Relaxed point defects in Cu2HgGeS3Se (Pmn21)

Each is one defect in a periodic cell, named by the atoms that it adds and removes. Nearby atoms may have rearranged, and its site needn't be the most stable one. Unless it was free, the lattice is the bulk crystal's, which may come from another functional.

Cu in place of one Ge atom (Cu17Ge7Hg8S24Se8, charge -3), loosely relaxed in r2SCAN:
64
Lattice="7.8074 6.5945 -6.4267 7.8074 -6.5945 -6.4267 -7.8074 6.5945 -6.4267" pbc="T T T"
S 7.807 5.479 -16.605
Hg 4.155 7.726 -16.093
Cu 5.97 4.337 -16.017
Cu 9.646 4.343 -16.013
Se 7.809 1.41 -13.796
S 2.11 4.347 -13.779
S 2.135 10.934 -13.765
S 5.687 4.322 -13.748
S 9.928 4.323 -13.748
S 3.911 1.045 -13.484
S 11.703 1.044 -13.485
S 3.914 7.634 -13.476
Ge 3.912 5.447 -12.958
Cu 5.743 2.24 -12.792
Cu 9.872 2.243 -12.79
Cu 2.101 2.266 -12.798
Hg -0.001 5.533 -12.811
Hg 7.804 5.772 -12.829
Cu 2.078 8.834 -12.823
Hg 0.004 12.123 -12.603
Se 3.911 -1.407 -10.564
Se 11.704 -1.41 -10.565
S -1.755 2.328 -10.596
S 1.753 2.326 -10.59
Se 3.919 5.174 -10.59
S -1.804 8.83 -10.555
S 1.8 8.83 -10.554
S 6.009 2.239 -10.527
S 9.606 2.238 -10.525
S 7.805 -1.038 -10.28
S -0.001 5.539 -10.24
S 7.806 5.533 -10.245
Cu -0.004 1.103 -9.865
Hg 3.653 1.135 -9.666
Ge 7.808 1.159 -9.748
Ge -0.002 7.739 -9.745
Cu 5.971 -2.227 -9.606
Cu 9.641 -2.223 -9.609
Cu -1.837 4.337 -9.584
Cu 1.834 4.341 -9.591
Cu 5.969 4.342 -9.592
Cu 9.644 4.343 -9.595
Hg -3.923 7.613 -9.621
Hg 3.914 7.61 -9.621
Se 0 1.46 -7.451
S 5.697 -2.25 -7.351
Se 7.808 1.415 -7.371
Se 7.812 -5.212 -7.335
S -2.12 4.3 -7.323
S 2.122 4.3 -7.327
S 5.675 4.34 -7.335
S 3.892 1.04 -7.049
Ge 3.896 -1.147 -6.53
Ge -3.896 5.441 -6.504
Ge 3.897 5.441 -6.505
Cu 5.716 -4.34 -6.382
Cu -1.986 2.194 -6.367
Cu 1.987 2.198 -6.371
Cu 5.729 2.24 -6.399
Hg 0.002 5.509 -6.449
Se 3.89 -1.419 -4.161
S -1.782 2.26 -4.092
S 1.779 2.263 -4.095
Ge 0 1.127 -3.257

Cu in place of one Ge atom (Cu17Ge7Hg8S24Se8, charge -2, atomic moments summing to 0.9 μB), loosely relaxed in r2SCAN:
64
Lattice="7.8074 6.5945 -6.4267 7.8074 -6.5945 -6.4267 -7.8074 6.5945 -6.4267" pbc="T T T"
S 7.803 5.479 -16.62
Hg 4.149 7.728 -16.105
Cu 5.97 4.33 -16.008
Cu 9.642 4.335 -16.006
Se 7.808 1.412 -13.79
S 2.112 4.34 -13.771
S 2.129 10.929 -13.765
S 5.691 4.318 -13.74
S 9.924 4.319 -13.74
S 3.905 1.045 -13.476
S 11.707 1.045 -13.478
S 3.917 7.633 -13.491
Ge 3.912 5.448 -12.96
Cu 5.746 2.233 -12.789
Cu 9.869 2.235 -12.787
Cu 2.078 2.251 -12.797
Hg 0.001 5.538 -12.818
Hg 7.804 5.757 -12.831
Cu 2.084 8.83 -12.828
Hg 0.003 12.106 -12.634
Se 3.898 -1.399 -10.563
Se 11.715 -1.401 -10.563
S -1.721 2.34 -10.596
S 1.724 2.346 -10.59
Se 3.923 5.177 -10.587
S -1.802 8.826 -10.555
S 1.795 8.83 -10.556
S 6.004 2.232 -10.521
S 9.61 2.231 -10.52
S 7.805 -1.05 -10.28
S 7.807 5.534 -10.249
S 0.001 5.552 -10.247
Cu 0.004 1.089 -9.841
Hg 3.659 1.136 -9.673
Ge 7.807 1.143 -9.739
Ge -0.002 7.742 -9.738
Cu 5.96 -2.221 -9.605
Cu 9.651 -2.219 -9.607
Cu 5.974 4.337 -9.597
Cu 9.64 4.338 -9.6
Cu -1.842 4.355 -9.603
Cu 1.843 4.361 -9.603
Hg -3.922 7.615 -9.615
Hg 3.915 7.618 -9.617
Se 7.808 1.416 -7.365
Se 0.004 1.461 -7.425
Se 7.807 -5.217 -7.343
S 5.695 -2.254 -7.344
S -2.124 4.309 -7.327
S 2.127 4.31 -7.327
S 5.679 4.336 -7.336
S 3.891 1.039 -7.061
Ge 3.896 -1.147 -6.532
Ge -3.903 5.441 -6.506
Ge 3.904 5.442 -6.506
Cu 5.729 -4.347 -6.376
Cu -2.004 2.203 -6.369
Cu 2.006 2.207 -6.367
Cu 5.725 2.236 -6.402
Hg 0.002 5.514 -6.449
Se 3.889 -1.423 -4.16
S -1.783 2.267 -4.092
S 1.782 2.266 -4.091
Ge 0 1.13 -3.267

Hg in place of one S atom (Cu16Ge8Hg9S23Se8, charge +2), relaxed in r2SCAN:
64
Lattice="7.8074 6.5945 -6.4267 7.8074 -6.5945 -6.4267 -7.8074 6.5945 -6.4267" pbc="T T T"
S 7.805 5.497 -16.68
Cu 5.921 4.411 -16.003
Cu 9.689 4.411 -16.005
Se 7.806 1.521 -13.807
S 2.156 4.273 -13.77
S 2.117 10.948 -13.77
S 5.693 4.367 -13.742
S 9.923 4.371 -13.744
S 3.95 1.057 -13.476
S 11.662 1.059 -13.473
S 3.892 7.659 -13.467
Cu 2.084 2.18 -12.866
Ge 3.903 5.468 -12.94
Cu 5.756 2.286 -12.796
Cu 9.852 2.29 -12.796
Hg 7.808 5.617 -12.816
Cu 2.063 8.879 -12.813
Hg 0.003 12.161 -12.822
Se 3.919 -1.412 -10.575
Se 11.695 -1.412 -10.575
S -1.788 2.154 -10.613
S 1.787 2.153 -10.613
Se 3.895 5.257 -10.565
S -1.789 8.954 -10.565
S 1.787 8.954 -10.565
S 6.016 2.313 -10.535
S 9.598 2.313 -10.536
S 7.803 -1.008 -10.298
S 7.806 5.539 -10.266
Hg 0.004 5.187 -10.224
Ge -0.001 7.85 -9.757
Ge 0 1.088 -9.717
Ge 7.807 1.188 -9.74
Cu 5.992 -2.239 -9.616
Cu 9.615 -2.229 -9.615
Hg 3.986 1.028 -9.593
Hg 11.627 1.028 -9.595
Cu 5.945 4.401 -9.601
Cu 9.667 4.403 -9.604
Hg -3.871 7.735 -9.609
Hg 3.869 7.737 -9.607
Cu -2.242 3.97 -9.467
Cu 2.246 3.969 -9.468
Se 7.808 -5.181 -7.382
Se 0.001 1.464 -7.377
S 5.653 -2.322 -7.343
Se 7.808 1.434 -7.349
S -2.108 4.333 -7.29
S 2.112 4.33 -7.29
S 5.693 4.355 -7.34
S 3.916 1.065 -7.039
Hg 7.808 -1.123 -6.782
Ge 3.907 -1.127 -6.515
Ge -3.916 5.466 -6.516
Ge 3.918 5.467 -6.516
Cu 5.725 -4.417 -6.439
Cu -2.072 2.224 -6.372
Cu 2.071 2.222 -6.366
Cu 5.745 2.284 -6.387
Hg 0.004 5.673 -6.448
Se 3.914 -1.34 -4.139
S -1.782 2.263 -4.117
S 1.782 2.268 -4.113
Ge 0.001 1.135 -3.312

Hg in place of one S atom (Cu16Ge8Hg9S23Se8, charge -2), relaxed in r2SCAN:
64
Lattice="7.8074 6.5945 -6.4267 7.8074 -6.5945 -6.4267 -7.8074 6.5945 -6.4267" pbc="T T T"
S 7.807 5.562 -16.642
Cu 5.924 4.471 -15.998
Cu 9.691 4.475 -16.002
Hg 3.776 7.679 -15.95
S 2.174 4.354 -13.888
Se 7.808 1.664 -13.804
S 1.98 10.936 -13.788
S 5.695 4.362 -13.732
S 9.92 4.361 -13.736
S 3.923 1.033 -13.51
S 11.689 1.033 -13.509
S 3.878 7.672 -13.418
Cu 2.117 2.286 -12.959
Ge 3.877 5.451 -12.996
Hg 7.808 5.61 -12.917
Cu 1.929 8.849 -12.863
Cu 5.721 2.246 -12.791
Cu 9.893 2.249 -12.786
Hg -0.001 12.225 -12.773
Hg 0 5.161 -12.278
S -1.844 2.073 -10.688
S 1.841 2.072 -10.687
Se 3.932 -1.342 -10.564
Se 11.686 -1.343 -10.563
Se 3.915 5.271 -10.6
S -1.768 9.045 -10.59
S 1.768 9.047 -10.589
S 7.807 -0.985 -10.488
S 6.035 2.337 -10.538
S 9.579 2.337 -10.534
S 7.806 5.603 -10.324
Ge 0.001 7.69 -9.823
Cu 6.045 -2.192 -9.698
Cu 9.572 -2.189 -9.702
Ge -0.001 1.16 -9.748
Ge 7.807 1.153 -9.73
Hg -3.717 7.767 -9.654
Hg 3.717 7.771 -9.653
Cu 5.979 4.437 -9.627
Cu 9.635 4.439 -9.628
Hg 4.028 1.087 -9.524
Cu -2.431 3.818 -9.476
Cu 2.432 3.816 -9.476
Hg 0.001 4.903 -9.546
S 5.634 -2.239 -7.458
Se 7.807 -5.127 -7.393
Se 7.806 1.142 -7.375
Se 0.001 1.511 -7.385
S 5.828 4.341 -7.361
S -2.313 4.303 -7.285
S 2.313 4.302 -7.284
S 3.926 1.077 -6.992
Hg 0 5.697 -6.745
Ge 3.929 -1.144 -6.57
Cu 5.688 -4.309 -6.533
Ge -4.055 5.444 -6.5
Ge 4.056 5.444 -6.499
Cu 5.874 2.252 -6.437
Cu -2.077 2.247 -6.343
Cu 2.076 2.249 -6.339
Se 3.892 -1.324 -4.174
S -1.798 2.27 -4.103
S 1.797 2.27 -4.101
Ge 0 1.175 -3.324

Hg in place of one S atom (Cu16Ge8Hg9S23Se8, charge -4), loosely relaxed in r2SCAN:
64
Lattice="7.8074 6.5945 -6.4267 7.8074 -6.5945 -6.4267 -7.8074 6.5945 -6.4267" pbc="T T T"
S 7.791 5.843 -16.584
Cu 6.026 4.569 -16.008
Cu 9.554 4.569 -16.006
S 2.167 4.388 -13.895
Se 7.782 1.615 -13.849
S 5.688 4.335 -13.75
S 9.894 4.334 -13.752
S 1.941 10.96 -13.773
S 3.945 0.979 -13.604
S 11.62 0.977 -13.599
S 3.853 7.677 -13.432
Cu 2.212 2.312 -12.996
Ge 3.889 5.46 -13.01
Cu 1.894 8.865 -12.856
Cu 5.703 2.212 -12.808
Cu 9.858 2.215 -12.806
Hg 7.791 5.575 -12.844
Hg -0.008 12.289 -12.622
Hg -0.029 5.175 -12.25
S -2.263 2.131 -10.762
S 2.243 2.134 -10.755
Se 3.894 -1.491 -10.586
Se 11.691 -1.48 -10.583
S 6.018 2.318 -10.557
S 9.567 2.325 -10.557
Se 3.987 5.384 -10.618
S -1.702 9.084 -10.585
S 1.661 9.083 -10.584
S 7.8 -0.948 -10.523
S 7.785 5.574 -10.234
Ge -0.021 7.585 -9.877
Ge 7.796 1.192 -9.76
Ge -0.009 1.709 -9.785
Hg -3.72 7.876 -9.759
Hg 3.684 7.89 -9.755
Cu 6.069 -2.124 -9.692
Cu 9.526 -2.13 -9.686
Cu 5.94 4.389 -9.597
Cu 9.633 4.402 -9.61
Hg 4.047 0.931 -9.544
Hg 11.539 0.949 -9.543
Cu -2.611 3.89 -9.469
Cu 2.607 3.894 -9.465
Hg -0.002 4.583 -9.54
S 5.606 -2.212 -7.475
Se 7.788 1.148 -7.405
Se 7.787 -5.075 -7.345
S 2.324 4.244 -7.287
S -2.338 4.264 -7.298
S 5.846 4.36 -7.335
Se -0.015 1.402 -7.248
S 3.921 1.07 -7.011
Hg 0.003 5.653 -6.805
Cu 5.55 -4.289 -6.575
Ge 3.888 -1.143 -6.583
Ge -4.063 5.426 -6.51
Ge 4.041 5.424 -6.508
Cu 5.869 2.258 -6.429
Cu -2.068 2.228 -6.317
Cu 2.039 2.207 -6.305
Se 3.796 -1.224 -4.192
S -1.789 2.311 -4.06
S 1.759 2.304 -4.054
Ge -0.018 1.167 -3.264

Hg in place of one S atom (Cu16Ge8Hg9S23Se8, charge +1, atomic moments summing to 0.8 μB), relaxed in r2SCAN:
64
Lattice="7.8074 6.5945 -6.4267 7.8074 -6.5945 -6.4267 -7.8074 6.5945 -6.4267" pbc="T T T"
S 7.805 5.514 -16.676
Cu 5.934 4.416 -15.99
Cu 9.677 4.419 -15.992
Se 7.807 1.556 -13.761
S 2.192 4.282 -13.826
S 2.116 10.954 -13.766
S 5.697 4.365 -13.731
S 9.918 4.366 -13.733
S 3.936 1.06 -13.481
S 11.677 1.061 -13.479
S 3.877 7.667 -13.455
Cu 2.08 2.216 -12.867
Ge 3.902 5.467 -12.947
Cu 5.741 2.28 -12.78
Cu 9.871 2.283 -12.779
Hg 7.808 5.602 -12.821
Cu 2.042 8.892 -12.797
Hg 0.002 12.167 -12.817
Se 3.914 -1.41 -10.589
Se 11.7 -1.41 -10.587
S -1.809 2.138 -10.609
S 1.809 2.136 -10.61
Se 3.901 5.263 -10.568
S 6.017 2.316 -10.522
S 9.595 2.317 -10.521
S -1.766 8.962 -10.546
S 1.766 8.962 -10.546
S 7.805 -1.009 -10.307
Hg 0.002 5.099 -10.34
S 7.805 5.544 -10.265
Cu 5.992 -2.244 -9.657
Cu 9.619 -2.239 -9.656
Ge 0 1.101 -9.724
Ge 7.806 1.183 -9.73
Ge 0 7.755 -9.722
Hg 4.001 1.013 -9.578
Hg 11.612 1.015 -9.578
Cu 5.947 4.406 -9.594
Cu 9.664 4.409 -9.598
Hg -3.816 7.755 -9.622
Hg 3.816 7.758 -9.619
Cu -2.261 3.965 -9.466
Cu 2.264 3.963 -9.467
Se 7.808 -5.169 -7.378
S 5.617 -2.313 -7.399
Se 0 1.463 -7.379
Se 7.808 1.405 -7.346
S -2.101 4.338 -7.294
S 2.104 4.335 -7.294
S 5.693 4.36 -7.336
S 3.929 1.072 -7.028
Hg 7.808 -1.161 -6.686
Ge 3.907 -1.128 -6.522
Ge -3.91 5.474 -6.523
Ge 3.911 5.474 -6.521
Hg 0.003 5.717 -6.466
Cu 5.728 -4.379 -6.44
Cu -2.074 2.226 -6.374
Cu 2.073 2.224 -6.37
Cu 5.765 2.296 -6.371
Se 3.907 -1.334 -4.142
S -1.787 2.246 -4.122
S 1.787 2.249 -4.119
Ge 0 1.137 -3.31

Hg in place of one S atom (Cu16Ge8Hg9S23Se8, charge -1, atomic moments summing to 0.7 μB), relaxed in r2SCAN:
64
Lattice="7.8074 6.5945 -6.4267 7.8074 -6.5945 -6.4267 -7.8074 6.5945 -6.4267" pbc="T T T"
S 7.806 5.542 -16.668
Cu 5.933 4.444 -15.993
Cu 9.68 4.444 -15.995
Hg 3.8 7.633 -15.975
S 2.204 4.324 -13.898
S 2.05 10.932 -13.78
Se 7.807 1.673 -13.729
S 5.697 4.368 -13.728
S 9.918 4.366 -13.729
S 3.924 1.051 -13.505
S 11.688 1.051 -13.504
S 3.874 7.675 -13.435
Ge 3.881 5.457 -12.988
Cu 2.092 2.271 -12.932
Hg 7.808 5.599 -12.884
Cu 5.702 2.27 -12.756
Cu 9.911 2.27 -12.752
Cu 1.947 8.855 -12.844
Hg 0 12.191 -12.812
Hg 0 5.156 -12.489
S -1.835 2.1 -10.664
S 1.834 2.097 -10.664
Se 3.921 -1.384 -10.589
Se 11.693 -1.383 -10.588
Se 3.908 5.261 -10.596
S -1.76 9.002 -10.566
S 1.759 9.001 -10.567
S 6.024 2.32 -10.504
S 9.59 2.322 -10.501
S 7.807 -0.986 -10.424
S 7.805 5.582 -10.302
Ge 0 1.136 -9.757
Hg 0.004 5.089 -9.795
Cu 6.029 -2.205 -9.704
Cu 9.586 -2.204 -9.705
Ge 7.807 1.159 -9.702
Ge 0 7.749 -9.703
Hg -3.763 7.757 -9.651
Hg 4.005 1.036 -9.55
Cu 5.968 4.426 -9.613
Cu 9.644 4.431 -9.616
Hg 3.764 7.759 -9.65
Cu -2.335 3.889 -9.477
Cu 2.341 3.885 -9.478
S 5.603 -2.269 -7.471
Se 7.806 -5.15 -7.4
Se 0 1.491 -7.401
S 5.758 4.337 -7.35
Se 7.807 1.183 -7.345
S -2.195 4.328 -7.299
S 2.197 4.326 -7.3
S 3.931 1.081 -7.01
Ge 3.926 -1.137 -6.561
Hg 0.001 5.742 -6.646
Cu 5.713 -4.323 -6.505
Ge -3.984 5.463 -6.52
Ge 3.985 5.463 -6.519
Cu -2.073 2.234 -6.372
Cu 2.072 2.235 -6.369
Cu 5.857 2.257 -6.417
Se 3.9 -1.335 -4.169
S -1.796 2.265 -4.123
S 1.795 2.263 -4.121
Ge -0.001 1.165 -3.332

Hg in place of one Se atom (Cu16Ge8Hg9S24Se7, charge -2), relaxed in r2SCAN:
64
Lattice="7.8074 6.5945 -6.4267 7.8074 -6.5945 -6.4267 -7.8074 6.5945 -6.4267" pbc="T T T"
S 7.807 5.567 -16.649
Cu 5.987 4.348 -16.043
Cu 9.627 4.349 -16.045
Se 7.808 1.193 -13.755
S 5.65 4.262 -13.799
S 9.966 4.261 -13.8
S 2.082 4.363 -13.784
S 1.987 10.939 -13.756
S 3.868 7.59 -13.561
S 3.914 1.076 -13.469
S 11.699 1.076 -13.472
Hg 7.811 6.114 -13.077
Ge 3.926 5.39 -12.993
Cu 2.074 2.259 -12.889
Cu 5.842 2.237 -12.798
Cu 9.773 2.238 -12.796
Hg -0.001 5.548 -12.808
Cu 2.093 8.836 -12.836
Hg -0.001 12.222 -12.7
S -1.782 2.301 -10.658
S 1.781 2.3 -10.656
Se 3.877 -1.402 -10.608
Se 11.738 -1.401 -10.606
Se 3.944 5.191 -10.618
S -1.768 8.847 -10.556
S 1.767 8.847 -10.557
S 6.028 2.283 -10.53
S 9.588 2.283 -10.529
S 7.806 -1.001 -10.306
S 7.804 5.549 -10.27
S -0.003 5.521 -10.242
Hg 3.802 1.114 -9.747
Hg 11.815 1.115 -9.745
Ge 7.808 1.162 -9.725
Cu -1.887 4.344 -9.657
Cu 1.881 4.346 -9.66
Ge 0 7.718 -9.704
Cu 5.982 -2.161 -9.618
Cu 9.633 -2.159 -9.619
Cu 6 4.377 -9.585
Cu 9.612 4.38 -9.59
Hg -3.844 7.616 -9.598
Hg 3.84 7.614 -9.601
Ge -0.001 1.249 -9.51
Se 7.808 -5.155 -7.39
S 5.726 -2.232 -7.357
S -2.394 4.304 -7.413
S 2.396 4.302 -7.415
Se 7.807 1.425 -7.349
S 5.819 4.343 -7.325
S 3.939 0.994 -7.135
Hg 0.001 2.305 -6.953
Ge 3.883 -1.205 -6.566
Cu 5.733 -4.337 -6.464
Hg 0.002 5.14 -6.49
Ge -4.06 5.485 -6.545
Ge 4.059 5.485 -6.544
Cu 5.714 2.237 -6.407
Cu -2.529 2.373 -6.137
Cu 2.53 2.372 -6.137
Se 3.862 -1.402 -4.192
S -1.831 2.299 -4.008
S 1.83 2.3 -4.008
Ge 0 1.092 -3.31

Hg in place of one Se atom (Cu16Ge8Hg9S24Se7, charge -4), loosely relaxed in r2SCAN:
64
Lattice="7.8074 6.5945 -6.4267 7.8074 -6.5945 -6.4267 -7.8074 6.5945 -6.4267" pbc="T T T"
S 7.806 5.598 -16.567
Cu 5.99 4.329 -16.059
Cu 9.622 4.328 -16.059
S 5.649 4.215 -13.803
S 9.962 4.215 -13.803
S 2.087 4.325 -13.764
Se 7.806 1.025 -13.72
S 3.832 7.519 -13.655
S 1.939 10.936 -13.674
S 3.911 1.044 -13.399
S 11.702 1.046 -13.402
Ge 3.924 5.366 -12.967
Cu 1.994 2.193 -12.936
Hg 7.804 5.798 -12.924
Cu 5.911 2.199 -12.787
Cu 9.701 2.2 -12.788
Hg -0.002 5.534 -12.84
Cu 2.127 8.806 -12.818
Hg -0.001 12.437 -12.619
S -1.718 2.334 -10.684
S 1.715 2.325 -10.68
Se 3.858 -1.382 -10.584
Se 11.756 -1.374 -10.584
Se 3.941 5.167 -10.595
S 6.033 2.273 -10.505
S 9.577 2.272 -10.506
S -1.762 8.83 -10.534
S 1.756 8.831 -10.538
S -0.003 5.539 -10.266
S 7.806 -1.028 -10.229
S 7.802 5.36 -10.216
Hg 3.78 1.147 -9.877
Hg 11.833 1.154 -9.876
Ge 7.806 1.145 -9.691
Cu -1.85 4.37 -9.706
Cu 1.841 4.366 -9.714
Ge -0.001 7.727 -9.669
Cu 5.952 -2.161 -9.602
Cu 9.664 -2.154 -9.599
Cu 5.951 4.364 -9.498
Cu 9.654 4.363 -9.505
Hg -3.831 7.615 -9.507
Hg 3.82 7.614 -9.511
Ge -0.005 1.32 -9.44
Se 7.807 -5.199 -7.622
S -2.453 4.278 -7.502
S 2.458 4.283 -7.511
S 5.718 -2.27 -7.34
Se 7.806 1.429 -7.315
S 3.975 0.922 -7.231
S 5.868 4.34 -7.241
Hg 0.005 1.946 -6.639
Cu 5.811 -4.402 -6.512
Ge 3.881 -1.23 -6.542
Ge -4.057 5.439 -6.529
Ge 4.057 5.443 -6.53
Cu 5.678 2.208 -6.387
Hg 0.005 4.669 -6.316
Cu -2.752 2.433 -6.204
Cu 2.766 2.443 -6.212
Se 3.86 -1.426 -4.169
S -2.178 2.38 -4.073
S 2.186 2.393 -4.083
Ge 0.004 1.126 -3.744

Hg in place of one Se atom (Cu16Ge8Hg9S24Se7, charge -1, atomic moments summing to 0.7 μB), relaxed in r2SCAN:
64
Lattice="7.8074 6.5945 -6.4267 7.8074 -6.5945 -6.4267 -7.8074 6.5945 -6.4267" pbc="T T T"
S 7.807 5.517 -16.737
Cu 5.98 4.339 -16.066
Cu 9.635 4.341 -16.067
Se 7.808 1.41 -13.806
S 5.636 4.314 -13.819
S 9.978 4.316 -13.82
S 2.085 4.369 -13.767
S 2.121 10.945 -13.766
S 3.895 7.632 -13.55
S 3.928 1.066 -13.48
S 11.683 1.066 -13.482
Ge 3.901 5.437 -12.983
Cu 2.086 2.252 -12.891
Hg 7.806 5.72 -12.879
Cu 2.097 8.85 -12.855
Cu 5.766 2.278 -12.82
Cu 9.848 2.282 -12.818
Hg -0.001 5.575 -12.822
Hg -0.001 12.179 -12.8
S -1.776 2.306 -10.661
S 1.776 2.304 -10.659
Se 3.907 -1.403 -10.592
Se 11.709 -1.403 -10.592
S 6.019 2.29 -10.551
Se 3.904 5.188 -10.613
S -1.781 8.85 -10.583
S 1.782 8.85 -10.582
S 9.596 2.29 -10.549
S 7.807 -1.002 -10.289
S -0.001 5.549 -10.256
S 7.807 5.533 -10.16
Ge 0 7.743 -9.75
Hg 3.802 1.114 -9.743
Hg 11.814 1.115 -9.743
Ge 7.808 1.186 -9.742
Cu 5.979 -2.156 -9.588
Cu 9.636 -2.154 -9.59
Ge -0.001 1.176 -9.61
Cu -1.84 4.333 -9.625
Cu 1.839 4.334 -9.626
Cu 5.942 4.375 -9.594
Cu 9.673 4.377 -9.596
Hg -3.848 7.613 -9.609
Hg 3.847 7.611 -9.611
Se 7.807 -5.154 -7.372
Se 7.808 1.449 -7.374
S 5.721 -2.226 -7.34
S -2.139 4.295 -7.344
S 2.138 4.294 -7.344
S 5.685 4.351 -7.339
S 3.91 1.038 -7.123
Hg 0.001 1.821 -6.993
Ge 3.906 -1.157 -6.556
Cu 5.718 -4.345 -6.466
Ge -3.914 5.467 -6.529
Ge 3.913 5.468 -6.529
Cu 5.709 2.255 -6.429
Hg 0 5.517 -6.442
Cu -2.416 2.361 -6.148
Cu 2.415 2.361 -6.148
Se 3.904 -1.406 -4.186
S -1.822 2.306 -3.989
S 1.822 2.306 -3.989
Ge 0.001 1.118 -3.289

Hg in place of one Se atom (Cu16Ge8Hg9S24Se7, charge -3, atomic moments summing to 0.7 μB), loosely relaxed in r2SCAN:
64
Lattice="7.8074 6.5945 -6.4267 7.8074 -6.5945 -6.4267 -7.8074 6.5945 -6.4267" pbc="T T T"
S 7.806 5.585 -16.621
Cu 5.99 4.334 -16.061
Cu 9.622 4.335 -16.061
S 5.665 4.227 -13.807
S 9.946 4.227 -13.807
S 2.095 4.344 -13.763
Se 7.807 1.022 -13.723
S 1.971 10.927 -13.707
S 3.868 7.553 -13.609
S 3.912 1.058 -13.436
S 11.7 1.059 -13.438
Ge 3.94 5.378 -12.978
Cu 2.037 2.223 -12.906
Hg 7.804 5.846 -12.945
Cu 5.912 2.199 -12.81
Cu 9.701 2.2 -12.81
Hg -0.002 5.553 -12.82
Cu 2.122 8.805 -12.819
Hg 0 12.312 -12.687
S -1.749 2.323 -10.667
S 1.749 2.321 -10.665
Se 3.879 -1.416 -10.606
Se 11.735 -1.413 -10.605
Se 3.949 5.184 -10.607
S 6.027 2.274 -10.53
S 9.586 2.272 -10.53
S -1.759 8.832 -10.544
S 1.755 8.834 -10.545
S -0.003 5.53 -10.264
S 7.806 -1.001 -10.244
S 7.806 5.421 -10.204
Hg 3.795 1.109 -9.823
Hg 11.82 1.112 -9.821
Ge 7.807 1.17 -9.705
Cu -1.868 4.368 -9.691
Cu 1.862 4.369 -9.696
Ge -0.001 7.715 -9.658
Cu 5.97 -2.163 -9.594
Cu 9.644 -2.159 -9.594
Hg -3.84 7.639 -9.567
Hg 3.833 7.637 -9.569
Ge -0.001 1.281 -9.511
Cu 5.963 4.344 -9.536
Cu 9.65 4.344 -9.542
Se 7.805 -5.166 -7.5
S -2.425 4.291 -7.478
S 2.428 4.291 -7.483
S 5.709 -2.248 -7.337
Se 7.806 1.436 -7.328
S 5.835 4.331 -7.276
S 3.937 0.957 -7.184
Hg 0.001 1.944 -6.797
Ge 3.864 -1.217 -6.551
Cu 5.765 -4.369 -6.48
Ge -4.045 5.461 -6.547
Ge 4.045 5.463 -6.547
Cu 5.682 2.208 -6.391
Hg 0.003 4.651 -6.278
Cu -2.626 2.416 -6.175
Cu 2.628 2.417 -6.177
Se 3.857 -1.408 -4.181
S -1.977 2.335 -4.04
S 1.977 2.339 -4.042
Ge 0 1.088 -3.488

Hg in place of one Ge atom (Cu16Ge7Hg9S24Se8, charge -2), relaxed in r2SCAN:
64
Lattice="7.8074 6.5945 -6.4267 7.8074 -6.5945 -6.4267 -7.8074 6.5945 -6.4267" pbc="T T T"
S 7.803 5.173 -16.705
Hg 4.058 7.706 -16.079
Cu 5.876 4.24 -16.013
Cu 9.731 4.247 -16.015
Se 7.809 1.424 -13.807
S 5.683 4.314 -13.759
S 9.933 4.315 -13.761
S 2.117 4.379 -13.786
S 2.139 10.921 -13.772
S 3.923 1.04 -13.486
S 11.695 1.041 -13.484
S 3.921 7.65 -13.493
Ge 3.917 5.467 -12.957
Cu 2.115 2.286 -12.865
Hg 7.807 5.638 -12.866
Cu 5.75 2.235 -12.795
Cu 9.868 2.238 -12.795
Hg 0 5.547 -12.792
Cu 2.076 8.826 -12.836
Hg 0.003 12.141 -12.711
Se 3.915 -1.399 -10.566
Se 11.699 -1.398 -10.567
S -1.922 2.411 -10.641
S 1.917 2.409 -10.641
Se 3.953 5.205 -10.595
S -1.814 8.756 -10.575
S 1.812 8.758 -10.575
S 6.022 2.252 -10.537
S 9.592 2.251 -10.538
S 7.804 -1.016 -10.297
S 0 5.504 -10.229
S 7.807 5.546 -10.238
Hg -0.005 0.993 -9.757
Hg 3.746 1.112 -9.653
Ge 7.807 1.167 -9.744
Ge 0 7.707 -9.747
Cu 5.981 -2.172 -9.598
Cu 9.63 -2.169 -9.605
Cu 5.979 4.341 -9.595
Cu 9.634 4.342 -9.598
Cu -1.882 4.392 -9.578
Cu 1.88 4.391 -9.581
Hg -3.945 7.621 -9.604
Hg 3.938 7.62 -9.603
S 5.692 -2.22 -7.354
Se 7.808 1.415 -7.371
Se 7.814 -5.199 -7.327
S -2.126 4.318 -7.32
S 2.127 4.319 -7.322
S 5.67 4.328 -7.343
Se 0 1.475 -7.185
S 3.887 1.055 -7.067
Ge 3.892 -1.128 -6.53
Ge -3.905 5.445 -6.508
Ge 3.907 5.445 -6.509
Hg 0.001 5.535 -6.451
Cu 5.706 -4.32 -6.44
Cu 5.732 2.232 -6.411
Cu -2.073 2.248 -6.315
Cu 2.073 2.25 -6.318
Se 3.855 -1.389 -4.168
S -1.793 2.306 -4.044
S 1.791 2.308 -4.047
Ge 0 1.143 -3.273
